Relaxed structures: Fd-3m La2Sn2O7(100) on Fm-3m KF(100)

1 cell of La2Sn2O7(100) on 4 of KF(100), with [01-1] along [011]; the film is strained by −1.4% and −1.4% in the plane and +1.3% along its normal. The learned potential PET-MAD placed the film on the substrate, for up to three pairs of terminations. DFT then relaxed up to 6 Å on each side of the interface, with the rest of the substrate held and the rest of the film rigid, and the same atoms of each slab alone.

The interface (28 F, 28 K, 14 La, 49 O and 14 Sn atoms), relaxed in r2SCAN+rVV10:
133
Lattice="7.4622 0 0 0 7.4622 0 0 0 53.76" pbc="T T F"
K 0 0 7.379
K 3.731 0 7.379
F 1.865 1.864 7.401
F 5.596 1.864 7.401
K 0 3.731 7.379
K 3.731 3.731 7.379
F 1.865 5.595 7.401
F 5.596 5.595 7.401
F 0.004 0.005 10.013
F 3.735 0.005 10.013
K 1.875 1.873 10.025
K 5.606 1.873 10.025
F 0.004 3.737 10.013
F 3.735 3.737 10.013
K 1.875 5.604 10.025
K 5.606 5.604 10.025
K 0 0 12.669
K 3.731 0 12.669
F 1.866 1.866 12.669
F 5.597 1.866 12.669
K 0 3.731 12.669
K 3.731 3.731 12.669
F 1.866 5.597 12.669
F 5.597 5.597 12.669
F 0 0 15.307
F 3.731 0 15.307
K 1.866 1.866 15.307
K 5.597 1.866 15.307
F 0 3.731 15.307
F 3.731 3.731 15.307
K 1.866 5.597 15.307
K 5.597 5.597 15.307
K 0 0 17.945
K 3.731 0 17.945
F 1.866 1.866 17.945
F 5.597 1.866 17.945
K 0 3.731 17.945
K 3.731 3.731 17.945
F 1.866 5.597 17.945
F 5.597 5.597 17.945
K 1.856 5.598 20.547
K 1.894 1.838 20.572
K 5.571 1.853 20.61
F 7.443 3.71 20.584
F 3.759 3.764 20.617
K 5.626 5.584 20.576
F 3.772 7.404 20.634
F 7.428 7.461 20.605
F 1.672 5.606 23.015
F 1.903 1.824 23.114
F 5.568 1.869 23.184
K 0.091 3.61 23.219
K 0.042 0.088 23.314
K 3.635 3.699 23.324
K 3.653 7.422 23.393
F 6.039 5.519 24.075
O 3.478 5.471 25.244
La 5.601 5.357 26.428
Sn 2.201 5.677 26.663
O 0.581 4.71 27.233
O 1.733 0.017 27.257
O 5.846 7.313 27.454
O 3.294 2.646 27.82
O 3.678 5.583 27.969
O 5.864 3.859 28.331
La 3.851 0.611 28.618
La 0.069 0.314 28.969
Sn 3.957 3.949 29.166
Sn 0.201 4.056 29.168
O 2.034 4.059 29.995
O 2.088 0.305 30.236
O 7.374 2.415 30.296
O 7.36 5.676 30.279
O 4.281 2.415 30.457
O 4.316 5.391 30.543
O 5.85 0.287 30.882
La 2.138 2.098 31.734
La 2.198 5.933 31.691
Sn 5.84 2.123 31.759
Sn 5.85 5.906 31.75
O 5.859 4.014 32.604
O 4.325 1.806 33.08
O 7.384 1.818 33.089
O 2.129 4.014 33.085
O 4.337 6.212 33.09
O 7.396 6.221 33.077
O 2.128 0.282 33.567
Sn 0.264 0.282 34.44
Sn 3.994 0.283 34.441
La 0.263 4.012 34.44
La 3.994 4.016 34.44
O 5.86 0.282 35.314
O 0.593 1.805 35.803
O 3.653 1.818 35.79
O 5.859 4.014 35.795
O 0.605 6.21 35.791
O 3.664 6.221 35.803
O 2.131 4.014 36.277
Sn 2.129 2.149 37.152
La 5.859 2.148 37.152
Sn 2.128 5.88 37.152
La 5.861 5.879 37.151
O 2.128 0.283 38.027
O 5.86 0.283 38.508
O 0.606 2.481 38.514
O 3.665 2.49 38.501
O 0.594 5.537 38.503
O 3.653 5.549 38.513
O 5.859 4.014 38.99
Sn 0.286 4.003 39.846
Sn 3.968 3.999 39.835
La 3.94 0.29 39.858
La 0.315 0.35 39.904
O 2.13 4.003 40.712
O 4.258 2.432 41.114
O 7.239 2.468 41.061
O 2.15 0.232 41.337
O 0.059 5.515 41.322
O 4.266 5.517 41.323
O 5.901 0.185 41.599
Sn 5.771 2.103 42.419
Sn 5.91 5.823 42.449
La 2.152 5.681 42.639
La 2.411 2.012 42.945
O 5.717 4.008 43.28
O 4.425 1.48 43.733
O 7.376 1.839 43.653
O 1.591 3.993 44.125
O 1.837 7.369 44.282
O 6.573 6.196 44.384
Sn 0.067 0.369 44.983
La 7.16 3.698 45.148
O 7.306 1.686 46.374

The strained slab of Fd-3m La2Sn2O7(100) alone (14 La, 49 O and 14 Sn atoms), relaxed in r2SCAN+rVV10:
77
Lattice="7.4622 0 0 0 7.4622 0 0 0 34.56" pbc="T T F"
O 3.519 5.452 6.692
La 5.556 5.311 7.92
Sn 2.221 5.678 8.09
O 0.595 4.719 8.701
O 1.764 7.443 8.796
O 5.852 7.22 8.948
O 3.317 2.584 9.347
O 3.683 5.526 9.421
O 5.865 3.884 9.801
La 3.862 0.557 10.128
La 0.085 0.29 10.445
Sn 0.216 4.055 10.631
Sn 3.957 3.924 10.657
O 2.039 4.05 11.481
O 2.088 0.29 11.738
O 7.371 2.411 11.755
O 7.368 5.659 11.764
O 4.29 2.406 11.956
O 4.32 5.394 12.01
O 5.861 0.274 12.366
La 2.142 2.088 13.216
Sn 5.85 2.111 13.242
La 2.198 5.92 13.18
Sn 5.855 5.892 13.231
O 5.866 4.002 14.088
O 4.332 1.794 14.564
O 7.391 1.806 14.574
O 2.136 4.002 14.569
O 4.344 6.2 14.575
O 7.403 6.209 14.561
O 2.135 0.27 15.051
Sn 0.271 0.27 15.925
Sn 4.001 0.271 15.925
La 0.27 4 15.925
La 4.001 4.004 15.925
O 5.867 0.269 16.798
O 0.6 1.792 17.287
O 3.66 1.806 17.274
O 5.867 4.002 17.28
O 0.612 6.198 17.275
O 3.671 6.209 17.287
O 2.138 4.002 17.761
Sn 2.136 2.137 18.636
La 5.867 2.136 18.636
Sn 2.135 5.868 18.637
La 5.868 5.867 18.636
O 2.135 0.271 19.512
O 5.867 0.27 19.993
O 0.613 2.469 19.998
O 3.672 2.478 19.985
O 0.601 5.525 19.987
O 3.66 5.537 19.997
O 5.866 4.001 20.474
La 3.947 0.278 21.342
Sn 0.293 3.991 21.331
Sn 3.975 3.987 21.32
La 0.322 0.338 21.389
O 2.136 3.991 22.196
O 7.246 2.455 22.545
O 4.265 2.42 22.599
O 2.157 0.22 22.822
O 0.066 5.503 22.807
O 4.273 5.505 22.807
O 5.908 0.173 23.083
Sn 5.778 2.09 23.903
Sn 5.917 5.81 23.933
La 2.159 5.669 24.123
La 2.418 2 24.429
O 5.724 3.996 24.764
O 7.383 1.827 25.137
O 4.432 1.468 25.218
O 1.598 3.981 25.609
O 1.845 7.356 25.767
O 6.58 6.184 25.868
Sn 0.074 0.357 26.467
La 7.167 3.686 26.633
O 7.313 1.674 27.858

The interface (28 F, 28 K, 14 La, 49 O and 14 Sn atoms), relaxed in r2SCAN+rVV10:
133
Lattice="7.4622 0 0 0 7.4622 0 0 0 53.76" pbc="T T F"
K 0 0 7.152
K 3.731 0 7.152
F 1.865 1.864 7.175
F 5.596 1.864 7.175
K 0 3.731 7.152
K 3.731 3.731 7.152
F 1.865 5.595 7.175
F 5.596 5.595 7.175
F 0.004 0.005 9.786
F 3.735 0.005 9.786
K 1.875 1.873 9.799
K 5.606 1.873 9.799
F 0.004 3.737 9.786
F 3.735 3.737 9.786
K 1.875 5.604 9.799
K 5.606 5.604 9.799
K 0 0 12.442
K 3.731 0 12.442
F 1.866 1.866 12.442
F 5.597 1.866 12.442
K 0 3.731 12.442
K 3.731 3.731 12.442
F 1.866 5.597 12.442
F 5.597 5.597 12.442
F 0 0 15.081
F 3.731 0 15.081
K 1.866 1.866 15.081
K 5.597 1.866 15.081
F 0 3.731 15.081
F 3.731 3.731 15.081
K 1.866 5.597 15.081
K 5.597 5.597 15.081
K 0 0 17.719
K 3.731 0 17.719
F 1.866 1.866 17.719
F 5.597 1.866 17.719
K 0 3.731 17.719
K 3.731 3.731 17.719
F 1.866 5.597 17.719
F 5.597 5.597 17.719
K 5.596 1.847 20.347
K 1.865 1.873 20.305
K 5.597 5.622 20.348
F 0.046 0.031 20.413
F 3.685 0.031 20.412
F 0.018 3.706 20.354
F 3.712 3.706 20.354
K 1.865 5.596 20.376
F 5.596 1.782 22.871
F 1.865 5.592 22.937
F 5.596 5.669 22.881
K 3.829 3.774 23.024
K 7.363 3.774 23.024
K 3.751 7.426 23.149
K 7.441 7.426 23.151
F 1.865 1.763 24.119
O 3.954 3.491 25.557
O 7.236 3.489 25.556
La 1.864 2.755 26.319
Sn 5.595 3.383 26.603
O 5.595 5.034 27.793
O 1.864 4.557 27.895
O 4.154 2.503 27.957
O 7.036 2.505 27.96
O 1.863 1.035 28.471
La 0.039 4.814 29.136
La 3.689 4.813 29.136
Sn 0.06 1.254 29.398
Sn 3.667 1.253 29.397
O 5.595 1.043 30.132
O 0.332 7.068 30.549
O 3.394 7.067 30.549
O 5.595 4.873 30.642
O 0.334 2.739 30.7
O 3.395 2.738 30.698
O 1.864 4.912 31.155
La 5.593 6.733 31.946
Sn 1.866 3.081 32.034
La 5.597 3.078 32.008
Sn 1.862 6.755 31.978
O 1.863 1.172 32.861
O 5.595 1.172 33.342
O 0.341 3.37 33.347
O 3.4 3.379 33.334
O 0.329 6.426 33.337
O 3.388 6.438 33.347
O 5.594 4.902 33.824
La 3.729 1.17 34.697
La 7.46 1.174 34.697
Sn 3.73 4.902 34.697
Sn 7.46 4.903 34.698
O 1.864 4.902 35.571
O 4.071 3.368 36.048
O 7.119 6.438 36.047
O 1.863 1.172 36.052
O 7.13 3.379 36.06
O 4.059 6.425 36.06
O 5.597 1.172 36.534
La 1.865 3.037 37.408
Sn 5.595 3.038 37.409
La 1.863 6.768 37.409
Sn 5.595 6.769 37.409
O 5.594 4.904 38.284
O 4.06 2.695 38.76
O 7.119 2.707 38.77
O 1.864 4.903 38.766
O 4.072 7.101 38.771
O 7.131 7.11 38.758
O 1.863 1.171 39.247
Sn 3.773 1.171 40.073
Sn 7.445 1.173 40.131
La 3.766 4.902 40.107
La 7.423 4.903 40.159
O 5.602 1.171 40.956
O 3.43 2.711 41.393
O 3.432 7.094 41.396
O 5.569 4.904 41.481
O 0.291 2.701 41.568
O 0.293 7.106 41.564
O 1.735 4.903 41.977
Sn 1.946 2.97 42.703
Sn 1.946 6.837 42.703
La 5.492 3.013 42.994
La 5.491 6.796 42.991
O 1.73 1.173 43.656
O 3.239 3.465 44.1
O 3.234 6.341 44.105
O 5.208 1.171 44.247
O 5.681 4.904 44.376
Sn 4 4.904 45.566
La 3.489 1.173 45.761
O 3.963 3.248 46.604
O 3.967 6.557 46.613

The strained slab of Fd-3m La2Sn2O7(100) alone (14 La, 49 O and 14 Sn atoms), relaxed in r2SCAN+rVV10:
77
Lattice="7.4622 0 0 0 7.4622 0 0 0 34.56" pbc="T T F"
O 3.929 3.286 6.734
O 7.259 3.283 6.734
La 1.863 2.787 7.602
Sn 5.594 3.313 7.755
O 5.594 4.977 8.953
O 1.863 4.541 9.097
O 4.158 2.527 9.218
O 7.032 2.53 9.219
O 1.864 1.047 9.703
La 0.017 4.801 10.345
La 3.71 4.8 10.345
Sn 0.06 1.256 10.632
Sn 3.668 1.255 10.632
O 5.595 1.036 11.365
O 5.595 4.875 11.848
O 0.331 7.065 11.772
O 3.395 7.064 11.772
O 0.331 2.74 11.933
O 3.398 2.74 11.932
O 1.864 4.913 12.374
La 5.597 3.081 13.236
La 5.593 6.732 13.174
Sn 1.862 6.753 13.201
Sn 1.866 3.085 13.26
O 1.863 1.174 14.086
O 5.595 1.173 14.568
O 0.341 3.372 14.573
O 3.4 3.38 14.56
O 0.329 6.428 14.562
O 3.388 6.44 14.572
O 5.594 4.904 15.049
La 3.73 1.171 15.923
La 7.46 1.175 15.923
Sn 3.73 4.904 15.923
Sn 7.46 4.905 15.923
O 1.864 4.903 16.797
O 1.863 1.173 17.278
O 4.071 3.369 17.274
O 7.13 3.381 17.285
O 4.059 6.426 17.286
O 7.119 6.44 17.273
O 5.597 1.173 17.76
La 1.865 3.038 18.634
Sn 5.595 3.039 18.635
La 1.863 6.77 18.634
Sn 5.595 6.77 18.634
O 5.594 4.905 19.51
O 4.06 2.697 19.986
O 7.119 2.709 19.995
O 1.864 4.904 19.991
O 4.072 7.103 19.996
O 7.131 7.112 19.983
O 1.863 1.173 20.473
Sn 3.773 1.172 21.299
La 3.766 4.903 21.332
Sn 7.445 1.175 21.357
La 7.423 4.905 21.384
O 5.602 1.172 22.182
O 3.43 2.713 22.618
O 3.432 7.096 22.621
O 5.569 4.906 22.707
O 0.292 2.702 22.793
O 0.293 7.108 22.79
O 1.736 4.904 23.203
Sn 1.946 2.971 23.928
Sn 1.946 6.839 23.928
La 5.492 3.015 24.219
La 5.491 6.797 24.216
O 1.73 1.174 24.881
O 3.239 3.466 25.326
O 3.234 6.343 25.33
O 5.208 1.173 25.473
O 5.681 4.906 25.602
Sn 4 4.906 26.791
La 3.489 1.174 26.987
O 3.963 3.25 27.83
O 3.967 6.558 27.839

The interface (28 F, 28 K, 14 La, 49 O and 14 Sn atoms), relaxed in r2SCAN+rVV10:
133
Lattice="7.4622 0 0 0 7.4622 0 0 0 50.4" pbc="T T F"
K 0 0 6.919
K 3.731 0 6.919
F 1.865 1.864 6.941
F 5.596 1.864 6.941
K 0 3.731 6.919
K 3.731 3.731 6.919
F 1.865 5.595 6.941
F 5.596 5.595 6.941
F 0.004 0.005 9.553
F 3.735 0.005 9.553
K 1.875 1.873 9.566
K 5.606 1.873 9.566
F 0.004 3.737 9.553
F 3.735 3.737 9.553
K 1.875 5.604 9.566
K 5.606 5.604 9.566
K 0 0 12.209
K 3.731 0 12.209
F 1.866 1.866 12.209
F 5.597 1.866 12.209
K 0 3.731 12.209
K 3.731 3.731 12.209
F 1.866 5.597 12.209
F 5.597 5.597 12.209
F 0 0 14.847
F 3.731 0 14.847
K 1.866 1.866 14.847
K 5.597 1.866 14.847
F 0 3.731 14.847
F 3.731 3.731 14.847
K 1.866 5.597 14.847
K 5.597 5.597 14.847
K 0 0 17.486
K 3.731 0 17.486
F 1.866 1.866 17.486
F 5.597 1.866 17.486
K 0 3.731 17.486
K 3.731 3.731 17.486
F 1.866 5.597 17.486
F 5.597 5.597 17.486
K 5.598 1.899 20.144
K 1.867 1.95 20.086
K 1.867 5.523 20.109
F 0.05 7.441 20.112
F 3.685 7.441 20.111
F 3.752 3.761 20.168
F 7.445 3.76 20.162
K 5.599 5.582 20.204
K 0.141 0.03 22.634
K 3.596 0.028 22.632
F 1.868 1.913 22.586
F 5.599 1.707 22.769
F 5.6 5.873 22.818
F 1.868 5.637 23.292
K 3.834 3.611 23.402
K 7.364 3.611 23.415
La 5.6 0.826 25.159
Sn 1.874 5.487 25.371
O 1.878 3.576 25.591
O 5.607 3.035 25.732
O 0.078 5.851 25.884
O 3.668 5.868 25.875
O 0.178 1.137 26.17
O 3.568 1.146 26.178
O 5.604 7.072 27.096
La 3.806 3.261 27.28
La 7.411 3.254 27.277
Sn 0.011 7.145 27.608
Sn 3.735 7.149 27.611
O 1.874 6.992 28.306
O 1.875 3.346 28.648
O 4.017 5.518 28.823
O 7.192 5.518 28.825
O 4.009 1.221 28.914
O 7.204 1.22 28.909
O 5.606 3.359 29.24
La 1.872 5.173 30.143
Sn 5.604 5.215 30.141
Sn 5.608 1.528 30.187
La 1.877 1.566 30.19
O 5.605 7.098 31.034
O 4.083 1.834 31.52
O 7.142 1.843 31.507
O 4.071 4.89 31.51
O 7.13 4.902 31.52
O 1.875 7.098 31.515
O 1.874 3.366 31.997
Sn 0.01 3.366 32.87
Sn 3.74 3.367 32.871
La 0.009 7.096 32.87
La 3.74 7.1 32.87
O 5.607 3.365 33.744
O 0.351 1.831 34.221
O 3.41 1.843 34.233
O 0.339 4.889 34.233
O 3.399 4.902 34.22
O 5.606 7.098 34.225
O 1.877 7.098 34.707
Sn 1.875 1.502 35.582
La 5.607 1.501 35.581
Sn 1.875 5.233 35.582
La 5.606 5.232 35.582
O 1.874 3.367 36.457
O 0.34 1.159 36.933
O 3.399 1.171 36.943
O 5.606 3.367 36.938
O 0.352 5.565 36.944
O 3.411 5.574 36.931
O 5.605 7.098 37.42
La 0.051 3.366 38.336
Sn 0.034 7.097 38.298
Sn 3.725 7.099 38.317
La 3.7 3.367 38.354
O 1.876 7.099 39.202
O 4.068 1.214 39.594
O 7.147 1.203 39.562
O 4.066 5.519 39.592
O 7.148 5.531 39.567
O 1.864 3.366 39.78
O 5.62 3.367 40.073
Sn 5.624 1.513 40.903
Sn 5.62 5.222 40.903
La 1.822 1.473 41.259
La 1.817 5.257 41.257
O 5.5 7.099 41.572
O 7.103 1.62 42.292
O 4.161 1.816 42.332
O 4.16 4.93 42.338
O 7.098 5.11 42.295
O 1.56 7.094 42.635
O 1.837 3.369 42.869
Sn 3.703 3.371 43.442
La 6.954 7.09 43.375

The strained slab of Fd-3m La2Sn2O7(100) alone (14 La, 49 O and 14 Sn atoms), relaxed in r2SCAN+rVV10:
77
Lattice="7.4622 0 0 0 7.4622 0 0 0 32" pbc="T T F"
La 5.602 0.986 6.835
Sn 1.878 5.64 7.345
O 0.001 5.991 7.379
O 3.751 6.011 7.366
O 5.609 3.029 7.641
O 1.884 3.736 7.665
O 0.179 1.214 7.959
O 3.571 1.222 7.968
O 5.606 7.143 8.71
La 3.788 3.293 9.047
La 7.437 3.286 9.039
Sn 3.773 7.162 9.289
Sn 7.44 7.157 9.285
O 1.877 6.463 9.393
O 1.878 3.363 10.537
O 4.047 5.582 10.575
O 7.168 5.58 10.576
O 3.937 1.132 10.711
O 7.284 1.129 10.707
O 5.61 3.345 11.03
Sn 5.612 1.516 11.945
La 1.875 5.213 11.882
Sn 5.607 5.231 11.912
La 1.881 1.649 12.048
O 5.608 7.121 12.802
O 4.086 1.856 13.288
O 7.146 1.865 13.275
O 4.074 4.913 13.277
O 7.133 4.925 13.287
O 1.878 7.12 13.283
O 1.877 3.389 13.765
Sn 0.013 3.388 14.638
Sn 3.743 3.389 14.639
La 0.013 7.118 14.638
La 3.743 7.122 14.638
O 5.61 3.388 15.512
O 0.354 1.854 15.989
O 3.413 1.865 16
O 0.342 4.911 16.001
O 3.402 4.925 15.988
O 5.609 7.12 15.993
O 1.88 7.12 16.475
La 5.611 1.523 17.349
Sn 1.878 5.255 17.35
La 5.609 5.255 17.35
Sn 1.878 1.524 17.35
O 1.877 3.39 18.225
O 0.343 1.182 18.701
O 3.402 1.194 18.711
O 5.609 3.389 18.706
O 0.355 5.587 18.712
O 3.414 5.596 18.698
O 5.609 7.12 19.188
La 0.054 3.388 20.104
La 3.703 3.389 20.121
Sn 0.037 7.119 20.066
Sn 3.728 7.122 20.085
O 1.879 7.121 20.97
O 7.15 1.225 21.33
O 7.151 5.554 21.335
O 4.071 1.236 21.362
O 4.07 5.542 21.36
O 1.868 3.389 21.547
O 5.623 3.39 21.841
Sn 5.627 1.536 22.671
Sn 5.623 5.245 22.671
La 1.825 1.496 23.027
La 1.82 5.279 23.025
O 5.503 7.121 23.34
O 7.106 1.642 24.06
O 4.164 1.839 24.1
O 4.163 4.953 24.105
O 7.101 5.132 24.062
O 1.563 7.116 24.403
O 1.84 3.391 24.637
La 6.957 7.113 25.143
Sn 3.707 3.394 25.21
